Relaxed surfaces of Ba3P (C2/m)

Miller indices refer to the conventional cell with roughly a = 7.8 Å, b = 13.4 Å, c = 7.8 Å, beta = 110.2°. A slab's termination, or an adsorbate's site, needn't be the most stable one. Unless it was free, the lattice is the bulk crystal's, which may come from another functional.

A (001) slab (12 Ba and 4 P atoms), relaxed in LDA:
16
Lattice="7.6373 0 0 -3.8235 6.6113 0 0 0 26.8942" pbc="T T F"
Ba 3.206 5.557 7.945
Ba 3.209 1.058 7.952
Ba -0.69 3.307 7.952
P 5.729 1.101 9.662
P -1.915 5.51 9.662
Ba 0.609 1.056 11.457
Ba 4.496 3.304 11.457
Ba 0.609 5.546 11.457
Ba 5.698 1.128 15.437
Ba 1.948 3.377 15.438
Ba -1.876 5.498 15.437
P 4.466 3.332 17.232
P 0.649 5.534 17.232
Ba 3.247 1.125 18.942
Ba -0.652 3.374 18.942
Ba 3.165 5.487 18.95

A (111) slab (18 Ba and 6 P atoms), relaxed in LDA:
24
Lattice="7.6373 0 0 2.5667 11.5942 0 0 0 28.4798" pbc="T T F"
Ba 9.604 11.483 8.022
Ba 0.82 3.608 9.224
P 1.919 0.842 9.308
Ba 5.75 9.687 9.355
Ba 4.467 2.001 10.574
P 8.271 10.76 10.619
Ba 1.895 7.936 10.786
Ba 0.588 0.37 12.025
Ba 5.781 6.164 12.216
Ba 7.034 10.235 13.419
P 8.265 7.426 13.51
Ba 1.926 4.624 13.639
Ba 3.198 8.54 14.841
P 4.496 5.738 14.97
Ba 5.727 2.929 15.061
Ba 6.98 7 16.264
Ba 1.969 1.199 16.455
Ba 3.229 5.228 17.694
P 4.49 2.403 17.861
Ba 8.294 11.163 17.906
Ba 7.011 3.477 19.125
P 0.638 0.727 19.172
Ba 4.304 9.556 19.256
Ba 3.157 1.681 20.458

A (021) slab (18 Ba and 6 P atoms), relaxed in LDA:
24
Lattice="7.6325 0 0 1.301 10.0461 0 0 0 29.6809" pbc="T T F"
Ba 6.258 1.715 7.977
Ba 4.916 5.694 8.663
P 3.842 2.978 9.158
Ba 2.561 0.235 9.591
Ba 1.239 4.243 10.18
P 7.624 1.455 10.645
Ba 7.745 8.676 11.162
Ba 5.141 2.842 11.922
Ba 3.85 7.231 12.893
Ba 1.241 1.318 13.488
P 1.291 8.605 13.976
Ba 7.656 5.847 14.499
Ba 6.395 9.888 15.182
P 5.127 7.13 15.704
Ba 3.876 4.372 16.193
Ba 2.568 8.504 16.788
Ba 7.609 2.847 17.759
Ba 6.306 7.06 18.519
P 5.125 4.235 19.036
Ba 3.878 1.447 19.501
Ba 2.556 5.455 20.09
P 1.275 2.711 20.522
Ba 1.502 10.042 21.018
Ba 6.492 3.975 21.704

A (011) slab (24 Ba and 8 P atoms), relaxed in LDA with the first 16 atoms held:
32
Lattice="7.6325 0 0 -2.5153 15.2388 0 0 0 30.8786" pbc="T T F"
Ba 3.826 6.677 12.3
Ba -1.224 12.313 13.132
Ba 0.01 4.823 13.36
P 1.301 7.583 13.809
Ba 2.521 10.371 14.25
Ba 3.897 2.874 14.464
P 5.117 5.663 14.906
Ba -1.224 8.423 15.355
Ba 0.01 0.933 15.583
Ba 2.592 6.569 16.414
Ba 1.311 14.318 16.642
P 5.117 1.839 17.091
Ba 6.337 4.628 17.533
Ba 5.198 12.369 17.746
P -1.214 15.158 18.188
Ba 2.592 2.679 18.637
Ba 0.037 12.841 9.197
Ba 5.924 0.555 9.292
Ba 3.855 10.969 10.006
P 5.086 13.728 10.64
Ba 0.127 8.705 11.18
Ba 1.664 0.933 11.291
P 1.317 11.451 11.591
Ba 2.617 14.066 12.583
Ba 1.275 10.636 18.27
P 2.628 13.17 19.317
Ba 4.714 8.44 19.512
Ba 6.362 0.699 19.69
P -1.174 10.839 20.26
Ba -0.019 13.745 20.696
Ba 0.493 8.553 21.292
Ba 3.844 11.676 21.638
